Relaxed structures from a DFT study of atomic H adsorbed on Rh(111) precovered with 2.0 CH2CHCH2 per nm²

They can include metastable forms and reference structures, such as a clean host or a free molecule. Learned potentials proposed many of the starting structures, and made any amorphous part.

A slab (C6H10Rh64), relaxed in rev-vdW-DF2 with the first 32 atoms held:
80
Lattice="10.7803 0 0 -5.3901 9.336 0 0 0 25" pbc="T T F"
Rh 0 1.556 6
Rh 2.695 1.556 6
Rh 5.39 1.556 6
Rh 8.085 1.556 6
Rh -1.347 3.89 6
Rh 1.347 3.89 6
Rh 4.043 3.89 6
Rh 6.738 3.89 6
Rh -2.695 6.224 6
Rh 0 6.224 6
Rh 2.695 6.224 6
Rh 5.39 6.224 6
Rh -4.043 8.558 6
Rh -1.348 8.558 6
Rh 1.348 8.558 6
Rh 4.043 8.558 6
Rh 1.347 0.778 8.2
Rh 4.043 0.778 8.2
Rh 6.738 0.778 8.2
Rh 9.433 0.778 8.2
Rh 0 3.112 8.2
Rh 2.695 3.112 8.2
Rh 5.39 3.112 8.2
Rh 8.085 3.112 8.2
Rh -1.347 5.446 8.2
Rh 1.347 5.446 8.2
Rh 4.043 5.446 8.2
Rh 6.738 5.446 8.2
Rh -2.695 7.78 8.2
Rh 0 7.78 8.2
Rh 2.695 7.78 8.2
Rh 5.39 7.78 8.2
Rh 2.688 0.009 10.387
Rh -1.341 2.324 10.366
Rh 1.355 2.334 10.371
Rh 4.019 2.322 10.395
Rh 6.724 2.334 10.358
Rh 0.002 4.672 10.354
Rh 2.69 4.683 10.374
Rh 5.378 4.673 10.361
Rh 8.076 4.676 10.357
Rh -4.053 7.022 10.379
Rh -1.351 7.013 10.354
Rh 1.351 7.013 10.387
Rh 4.03 7.005 10.367
Rh 0.007 9.33 10.388
Rh 2.686 9.331 10.372
Rh 5.385 9.329 10.378
Rh -0.038 1.593 12.523
Rh 5.396 1.581 12.522
Rh 8.072 1.588 12.514
Rh -1.367 3.902 12.525
Rh 1.327 3.914 12.511
Rh 4.042 3.906 12.522
Rh 6.731 3.901 12.526
Rh -2.705 6.218 12.52
Rh -0.04 6.212 12.509
Rh 5.388 6.224 12.523
Rh -1.347 8.54 12.515
Rh 4.046 8.578 12.516
Rh 2.683 6.215 12.629
Rh -4.043 8.547 12.627
Rh 2.692 1.571 12.7
Rh 1.333 8.577 12.713
C 1.685 0.979 14.697
C 2.501 6.542 14.706
C 2.303 7.983 14.706
C -3.887 8.873 14.705
H 0.779 1.592 14.828
C 2.94 1.638 14.821
C 1.041 8.632 14.826
H 3.2 8.605 14.853
H 3.809 1.044 15.122
H 1.643 5.956 15.062
H 3.456 6.205 15.129
H 0.174 8.026 15.113
H -3.028 8.295 15.072
H -4.84 8.527 15.125
H 6.41 0.331 15.178
H 2.957 2.677 15.161

A slab (C6H10Rh64), relaxed in rev-vdW-DF2 with the first 32 atoms held:
80
Lattice="10.7803 0 0 -5.3901 9.336 0 0 0 25" pbc="T T F"
Rh 0 1.556 6
Rh 2.695 1.556 6
Rh 5.39 1.556 6
Rh 8.085 1.556 6
Rh -1.347 3.89 6
Rh 1.347 3.89 6
Rh 4.043 3.89 6
Rh 6.738 3.89 6
Rh -2.695 6.224 6
Rh 0 6.224 6
Rh 2.695 6.224 6
Rh 5.39 6.224 6
Rh -4.043 8.558 6
Rh -1.348 8.558 6
Rh 1.348 8.558 6
Rh 4.043 8.558 6
Rh 1.347 0.778 8.2
Rh 4.043 0.778 8.2
Rh 6.738 0.778 8.2
Rh 9.433 0.778 8.2
Rh 0 3.112 8.2
Rh 2.695 3.112 8.2
Rh 5.39 3.112 8.2
Rh 8.085 3.112 8.2
Rh -1.347 5.446 8.2
Rh 1.347 5.446 8.2
Rh 4.043 5.446 8.2
Rh 6.738 5.446 8.2
Rh -2.695 7.78 8.2
Rh 0 7.78 8.2
Rh 2.695 7.78 8.2
Rh 5.39 7.78 8.2
Rh 2.695 0.004 10.359
Rh 5.393 0.003 10.374
Rh 8.073 0.001 10.388
Rh 1.342 2.337 10.357
Rh 6.733 2.331 10.367
Rh 9.415 2.326 10.377
Rh 4.054 2.352 10.398
Rh 0 4.672 10.359
Rh 2.698 4.671 10.374
Rh 5.378 4.669 10.388
Rh 8.072 4.667 10.356
Rh -1.354 7.006 10.356
Rh 1.359 7.02 10.398
Rh 4.038 6.999 10.368
Rh 6.72 6.994 10.377
Rh 5.377 9.335 10.357
Rh 0.002 1.556 12.521
Rh 2.668 1.551 12.522
Rh 5.354 1.555 12.518
Rh -1.354 3.895 12.522
Rh 1.315 3.88 12.52
Rh 6.762 3.891 12.513
Rh -2.693 6.224 12.521
Rh -0.027 6.219 12.522
Rh 2.659 6.223 12.518
Rh -1.38 8.548 12.52
Rh -4.049 8.563 12.522
Rh 4.066 8.559 12.514
Rh 8.094 1.557 12.626
Rh 5.399 6.225 12.625
Rh 4.032 3.883 12.712
Rh 1.337 8.551 12.712
C 6.725 0.352 14.701
C 7.855 1.269 14.702
C 4.034 5.018 14.701
C 5.164 5.936 14.702
H 5.725 0.79 14.845
C 4.145 3.604 14.826
H 3.034 5.456 14.848
C 1.445 8.274 14.826
H 8.797 0.847 15.076
H 7.647 2.265 15.113
H 5.117 3.192 15.117
H 6.107 5.513 15.075
H 4.957 6.932 15.115
H 2.416 7.862 15.119
H 3.28 3.035 15.177
H 0.579 7.705 15.176

A slab (C6H10Rh64), relaxed in rev-vdW-DF2 with the first 32 atoms held:
80
Lattice="10.7803 0 0 -5.3901 9.336 0 0 0 25" pbc="T T F"
Rh 0 1.556 6
Rh 2.695 1.556 6
Rh 5.39 1.556 6
Rh 8.085 1.556 6
Rh -1.347 3.89 6
Rh 1.347 3.89 6
Rh 4.043 3.89 6
Rh 6.738 3.89 6
Rh -2.695 6.224 6
Rh 0 6.224 6
Rh 2.695 6.224 6
Rh 5.39 6.224 6
Rh -4.043 8.558 6
Rh -1.348 8.558 6
Rh 1.348 8.558 6
Rh 4.043 8.558 6
Rh 1.347 0.778 8.2
Rh 4.043 0.778 8.2
Rh 6.738 0.778 8.2
Rh 9.433 0.778 8.2
Rh 0 3.112 8.2
Rh 2.695 3.112 8.2
Rh 5.39 3.112 8.2
Rh 8.085 3.112 8.2
Rh -1.347 5.446 8.2
Rh 1.347 5.446 8.2
Rh 4.043 5.446 8.2
Rh 6.738 5.446 8.2
Rh -2.695 7.78 8.2
Rh 0 7.78 8.2
Rh 2.695 7.78 8.2
Rh 5.39 7.78 8.2
Rh 5.375 -0.001 10.376
Rh 8.084 0.02 10.383
Rh 1.336 2.333 10.355
Rh 4.041 2.33 10.356
Rh 6.743 2.329 10.369
Rh 9.422 2.338 10.387
Rh -2.692 4.679 10.379
Rh -0.031 4.663 10.394
Rh 2.683 4.672 10.361
Rh 5.402 4.666 10.366
Rh -4.043 7.014 10.37
Rh -1.355 7.013 10.365
Rh 1.336 7.007 10.361
Rh 4.037 7.012 10.355
Rh -5.381 9.334 10.387
Rh -2.702 9.329 10.388
Rh 0.017 1.565 12.514
Rh 2.69 1.6 12.511
Rh 5.372 1.567 12.516
Rh 1.354 3.903 12.523
Rh 4.03 3.903 12.527
Rh 6.694 3.917 12.526
Rh -2.71 6.226 12.508
Rh 0.005 6.237 12.522
Rh 2.684 6.228 12.526
Rh 5.355 6.227 12.513
Rh 4.023 8.546 12.52
Rh 1.339 8.56 12.524
Rh 8.085 1.542 12.624
Rh -1.343 8.578 12.63
Rh -1.348 3.903 12.695
Rh -4.064 8.566 12.716
C 8.227 1.828 14.71
C 8.375 3.271 14.692
C -3.078 8.041 14.711
C -1.728 8.585 14.705
H 7.45 3.86 14.809
C -1.168 3.966 14.819
C -4.267 8.816 14.827
H -3.173 6.955 14.865
H 3.745 0.287 15.056
H 1.22 0.536 15.104
H 9.1 1.271 15.077
H 7.278 1.46 15.117
H -0.287 3.399 15.136
H -0.959 7.929 15.134
H -1.186 5.004 15.161
H 5.601 8.327 15.18

A slab (C6H10Rh64), relaxed in rev-vdW-DF2 with the first 32 atoms held:
80
Lattice="10.7803 0 0 -5.3901 9.336 0 0 0 25" pbc="T T F"
Rh 0 1.556 6
Rh 2.695 1.556 6
Rh 5.39 1.556 6
Rh 8.085 1.556 6
Rh -1.347 3.89 6
Rh 1.347 3.89 6
Rh 4.043 3.89 6
Rh 6.738 3.89 6
Rh -2.695 6.224 6
Rh 0 6.224 6
Rh 2.695 6.224 6
Rh 5.39 6.224 6
Rh -4.043 8.558 6
Rh -1.348 8.558 6
Rh 1.348 8.558 6
Rh 4.043 8.558 6
Rh 1.347 0.778 8.2
Rh 4.043 0.778 8.2
Rh 6.738 0.778 8.2
Rh 9.433 0.778 8.2
Rh 0 3.112 8.2
Rh 2.695 3.112 8.2
Rh 5.39 3.112 8.2
Rh 8.085 3.112 8.2
Rh -1.347 5.446 8.2
Rh 1.347 5.446 8.2
Rh 4.043 5.446 8.2
Rh 6.738 5.446 8.2
Rh -2.695 7.78 8.2
Rh 0 7.78 8.2
Rh 2.695 7.78 8.2
Rh 5.39 7.78 8.2
Rh 8.068 -0.001 10.375
Rh 1.345 2.341 10.356
Rh 4.043 2.336 10.362
Rh 9.418 2.337 10.356
Rh 6.733 2.358 10.388
Rh -0.006 4.678 10.354
Rh 2.694 4.687 10.373
Rh 5.39 4.67 10.371
Rh 8.069 4.676 10.386
Rh -1.358 6.997 10.376
Rh 1.347 7.014 10.387
Rh 4.04 6.993 10.376
Rh 6.733 6.996 10.371
Rh -2.694 9.333 10.361
Rh 0.014 9.328 10.391
Rh 5.375 9.327 10.367
Rh 0 1.56 12.524
Rh 2.682 1.56 12.526
Rh 5.366 1.568 12.52
Rh 8.089 1.568 12.514
Rh -1.324 3.872 12.515
Rh 1.336 3.882 12.516
Rh 4.013 3.883 12.517
Rh -0.028 6.211 12.509
Rh 5.353 6.238 12.523
Rh -4.053 8.579 12.523
Rh -1.38 8.569 12.522
Rh 4.058 8.583 12.518
Rh -2.688 6.23 12.622
Rh 2.667 6.212 12.633
Rh 6.728 3.885 12.698
Rh 1.327 8.574 12.713
C 6.746 5.079 14.693
C -2.871 5.949 14.705
C 2.432 6.529 14.705
C 2.266 7.975 14.712
C 6.783 3.662 14.821
H 5.767 5.569 14.819
C 1.018 8.648 14.825
H 3.178 8.573 14.865
H 1.556 5.958 15.045
H 7.726 3.195 15.126
H -1.946 5.484 15.07
H -3.045 6.95 15.117
H 0.133 8.066 15.105
H 6.4 0.349 15.172
H 5.88 3.148 15.163
H 3.367 6.169 15.153

A slab (C6H11Rh64), relaxed in rev-vdW-DF2 with the first 32 atoms held:
81
Lattice="10.7803 0 0 -5.3901 9.336 0 0 0 22.5" pbc="T T F"
Rh 0 1.556 6
Rh 2.695 1.556 6
Rh 5.39 1.556 6
Rh 8.085 1.556 6
Rh -1.347 3.89 6
Rh 1.347 3.89 6
Rh 4.043 3.89 6
Rh 6.738 3.89 6
Rh -2.695 6.224 6
Rh 0 6.224 6
Rh 2.695 6.224 6
Rh 5.39 6.224 6
Rh -4.043 8.558 6
Rh -1.348 8.558 6
Rh 1.348 8.558 6
Rh 4.043 8.558 6
Rh 1.347 0.778 8.2
Rh 4.043 0.778 8.2
Rh 6.738 0.778 8.2
Rh 9.433 0.778 8.2
Rh 0 3.112 8.2
Rh 2.695 3.112 8.2
Rh 5.39 3.112 8.2
Rh 8.085 3.112 8.2
Rh -1.347 5.446 8.2
Rh 1.347 5.446 8.2
Rh 4.043 5.446 8.2
Rh 6.738 5.446 8.2
Rh -2.695 7.78 8.2
Rh 0 7.78 8.2
Rh 2.695 7.78 8.2
Rh 5.39 7.78 8.2
Rh 2.688 0.013 10.354
Rh 5.391 0.019 10.376
Rh 8.086 0.002 10.368
Rh 10.766 0.011 10.385
Rh 1.331 2.329 10.388
Rh 4.039 2.345 10.389
Rh 6.735 2.325 10.372
Rh 9.431 2.332 10.373
Rh 0.004 4.668 10.364
Rh 2.707 4.657 10.398
Rh 5.371 4.667 10.369
Rh 8.07 4.659 10.364
Rh -1.347 7.009 10.354
Rh 1.347 7.005 10.369
Rh 4.036 7.015 10.374
Rh 6.724 7.006 10.354
Rh 2.671 1.544 12.511
Rh 8.055 1.581 12.517
Rh -1.373 3.918 12.518
Rh 1.321 3.883 12.542
Rh 6.749 3.922 12.517
Rh -2.701 6.233 12.519
Rh 5.388 6.24 12.508
Rh 2.701 6.257 12.546
Rh -4.02 8.539 12.515
Rh -1.358 8.558 12.515
Rh 1.329 8.572 12.523
Rh 5.372 1.541 12.631
Rh -0.044 6.253 12.557
Rh 4.044 8.551 12.618
Rh -0.007 1.565 12.701
Rh 4.037 3.901 12.711
H 1.313 5.482 13.514
C 9.77 0.972 14.693
C 5.212 1.828 14.712
C 5.052 3.272 14.708
C 4.188 8.866 14.7
C 0.247 1.627 14.821
H 8.868 1.591 14.826
C 3.808 3.949 14.83
H 5.968 3.871 14.838
H 1.113 1.028 15.121
H 4.344 1.261 15.074
H 6.16 1.465 15.129
H 2.929 3.367 15.127
H 5.044 8.284 15.066
H 3.229 8.526 15.111
H 0.26 2.665 15.166
H 3.805 4.987 15.172

A slab (C6H11Rh64), relaxed in rev-vdW-DF2 with the first 32 atoms held:
81
Lattice="10.7803 0 0 -5.3901 9.336 0 0 0 22.5" pbc="T T F"
Rh 0 1.556 6
Rh 2.695 1.556 6
Rh 5.39 1.556 6
Rh 8.085 1.556 6
Rh -1.347 3.89 6
Rh 1.347 3.89 6
Rh 4.043 3.89 6
Rh 6.738 3.89 6
Rh -2.695 6.224 6
Rh 0 6.224 6
Rh 2.695 6.224 6
Rh 5.39 6.224 6
Rh -4.043 8.558 6
Rh -1.348 8.558 6
Rh 1.348 8.558 6
Rh 4.043 8.558 6
Rh 1.347 0.778 8.2
Rh 4.043 0.778 8.2
Rh 6.738 0.778 8.2
Rh 9.433 0.778 8.2
Rh 0 3.112 8.2
Rh 2.695 3.112 8.2
Rh 5.39 3.112 8.2
Rh 8.085 3.112 8.2
Rh -1.347 5.446 8.2
Rh 1.347 5.446 8.2
Rh 4.043 5.446 8.2
Rh 6.738 5.446 8.2
Rh -2.695 7.78 8.2
Rh 0 7.78 8.2
Rh 2.695 7.78 8.2
Rh 5.39 7.78 8.2
Rh 0.002 0.004 10.371
Rh 2.682 0.005 10.385
Rh 5.38 0.007 10.361
Rh 8.082 0.016 10.363
Rh -1.34 2.341 10.374
Rh 1.345 2.33 10.368
Rh 4.029 2.329 10.372
Rh 6.729 2.349 10.371
Rh -0.017 4.662 10.377
Rh 2.69 4.666 10.363
Rh 5.405 4.662 10.389
Rh 8.076 4.666 10.39
Rh -4.042 7.021 10.387
Rh -1.359 7.002 10.361
Rh 1.337 7 10.362
Rh 4.043 6.999 10.357
Rh 8.065 1.532 12.513
Rh -0.037 1.568 12.521
Rh 5.373 1.563 12.512
Rh 1.338 3.904 12.52
Rh 4.015 3.893 12.52
Rh -2.709 6.244 12.513
Rh 0 6.203 12.543
Rh 2.694 6.219 12.529
Rh 5.36 6.238 12.518
Rh 4.008 8.548 12.513
Rh -1.351 8.565 12.542
Rh 1.367 8.567 12.549
Rh 2.7 1.564 12.622
Rh -1.351 3.905 12.632
Rh 6.712 3.897 12.714
Rh -4.062 8.555 12.699
H 0 7.779 13.529
C 1.332 0.382 14.693
C 2.483 1.27 14.701
C 7.704 3.368 14.712
C -1.731 3.925 14.705
H 0.343 0.851 14.825
C 6.51 4.134 14.826
C -3.993 8.301 14.82
H 7.621 2.28 14.862
H 3.415 0.821 15.071
H 2.296 2.27 15.113
H -0.958 3.277 15.14
H -1.654 4.964 15.056
H 6.595 5.19 15.106
H -3.039 7.854 15.118
H 5.6 3.641 15.176
H 5.896 7.768 15.163

A slab (C6H11Rh64), relaxed in rev-vdW-DF2 with the first 32 atoms held:
81
Lattice="10.7803 0 0 -5.3901 9.336 0 0 0 22.5" pbc="T T F"
Rh 0 1.556 6
Rh 2.695 1.556 6
Rh 5.39 1.556 6
Rh 8.085 1.556 6
Rh -1.347 3.89 6
Rh 1.347 3.89 6
Rh 4.043 3.89 6
Rh 6.738 3.89 6
Rh -2.695 6.224 6
Rh 0 6.224 6
Rh 2.695 6.224 6
Rh 5.39 6.224 6
Rh -4.043 8.558 6
Rh -1.348 8.558 6
Rh 1.348 8.558 6
Rh 4.043 8.558 6
Rh 1.347 0.778 8.2
Rh 4.043 0.778 8.2
Rh 6.738 0.778 8.2
Rh 9.433 0.778 8.2
Rh 0 3.112 8.2
Rh 2.695 3.112 8.2
Rh 5.39 3.112 8.2
Rh 8.085 3.112 8.2
Rh -1.347 5.446 8.2
Rh 1.347 5.446 8.2
Rh 4.043 5.446 8.2
Rh 6.738 5.446 8.2
Rh -2.695 7.78 8.2
Rh 0 7.78 8.2
Rh 2.695 7.78 8.2
Rh 5.39 7.78 8.2
Rh 0.001 0.001 10.356
Rh 2.688 0.014 10.375
Rh 5.383 0.006 10.359
Rh 8.075 0.006 10.368
Rh -1.353 2.342 10.354
Rh 1.351 2.343 10.386
Rh 4.029 2.335 10.365
Rh 6.728 2.361 10.391
Rh 0.008 4.662 10.387
Rh 2.686 4.665 10.369
Rh 5.382 4.66 10.378
Rh 8.076 4.674 10.385
Rh -4.036 7 10.367
Rh -1.363 6.993 10.381
Rh 1.338 7.004 10.362
Rh 4.049 6.993 10.37
Rh -0.04 1.542 12.508
Rh 5.381 1.55 12.519
Rh 8.078 1.559 12.523
Rh -1.348 3.873 12.511
Rh 4.035 3.901 12.506
Rh -0.014 6.238 12.521
Rh 2.678 6.224 12.534
Rh 5.36 6.24 12.523
Rh -4.06 8.566 12.514
Rh -1.359 8.561 12.521
Rh 2.68 1.54 12.628
Rh -2.687 6.23 12.627
Rh 1.306 8.581 12.558
Rh 4.054 8.573 12.552
Rh 1.329 3.899 12.713
Rh 6.726 3.884 12.705
H 2.67 7.8 13.524
C 2.475 1.867 14.704
C 2.276 3.309 14.709
C 6.743 5.053 14.702
C -2.877 5.928 14.706
C 6.793 3.636 14.824
C 1.013 3.957 14.824
H 5.763 5.539 14.837
H 3.172 3.93 14.862
H 1.614 1.28 15.053
H 3.425 1.526 15.134
H 7.74 3.172 15.121
H 0.145 3.35 15.102
H -1.948 5.468 15.068
H -3.05 6.927 15.124
H 5.901 3.104 15.169
H 0.986 4.993 15.174

A slab (C6H11Rh64), relaxed in rev-vdW-DF2 with the first 32 atoms held:
81
Lattice="10.7803 0 0 -5.3901 9.336 0 0 0 22.5" pbc="T T F"
Rh 0 1.556 6
Rh 2.695 1.556 6
Rh 5.39 1.556 6
Rh 8.085 1.556 6
Rh -1.347 3.89 6
Rh 1.347 3.89 6
Rh 4.043 3.89 6
Rh 6.738 3.89 6
Rh -2.695 6.224 6
Rh 0 6.224 6
Rh 2.695 6.224 6
Rh 5.39 6.224 6
Rh -4.043 8.558 6
Rh -1.348 8.558 6
Rh 1.348 8.558 6
Rh 4.043 8.558 6
Rh 1.347 0.778 8.2
Rh 4.043 0.778 8.2
Rh 6.738 0.778 8.2
Rh 9.433 0.778 8.2
Rh 0 3.112 8.2
Rh 2.695 3.112 8.2
Rh 5.39 3.112 8.2
Rh 8.085 3.112 8.2
Rh -1.347 5.446 8.2
Rh 1.347 5.446 8.2
Rh 4.043 5.446 8.2
Rh 6.738 5.446 8.2
Rh -2.695 7.78 8.2
Rh 0 7.78 8.2
Rh 2.695 7.78 8.2
Rh 5.39 7.78 8.2
Rh -0.002 0.006 10.367
Rh 2.689 0.01 10.368
Rh 5.377 0.012 10.366
Rh 8.081 0.011 10.356
Rh 1.356 2.327 10.393
Rh 4.035 2.327 10.384
Rh 6.725 2.334 10.373
Rh -1.351 2.353 10.381
Rh -2.693 4.674 10.386
Rh -0.013 4.662 10.368
Rh 2.684 4.664 10.356
Rh 5.392 4.669 10.352
Rh -4.026 6.998 10.388
Rh -1.362 7.012 10.377
Rh 1.325 7.004 10.365
Rh 4.044 7.007 10.361
Rh 8.061 1.559 12.515
Rh 1.336 3.913 12.522
Rh 4.023 3.933 12.505
Rh 6.696 3.894 12.505
Rh 2.68 6.237 12.522
Rh 5.359 6.221 12.519
Rh 0.014 6.25 12.517
Rh -4.051 8.559 12.544
Rh -1.363 8.554 12.507
Rh 1.35 8.561 12.521
Rh -0.027 1.581 12.552
Rh 5.392 1.574 12.631
Rh -1.367 3.88 12.629
Rh 3.997 8.551 12.56
Rh 2.686 1.579 12.709
Rh -2.719 6.229 12.713
H 5.362 9.315 13.519
C 3.707 1.062 14.716
C 5.057 1.6 14.711
C -1.539 4.173 14.711
C -1.741 5.612 14.715
C 2.521 1.841 14.823
C -3.007 6.254 14.825
H -0.843 6.232 14.862
H -1.776 9.313 14.87
H 5.824 0.938 15.133
H 5.145 2.638 15.059
H 2.621 2.899 15.09
H 8.387 3.58 15.065
H -0.582 3.836 15.127
H 6.905 5.646 15.101
H 1.607 1.36 15.181
H -3.046 7.285 15.188
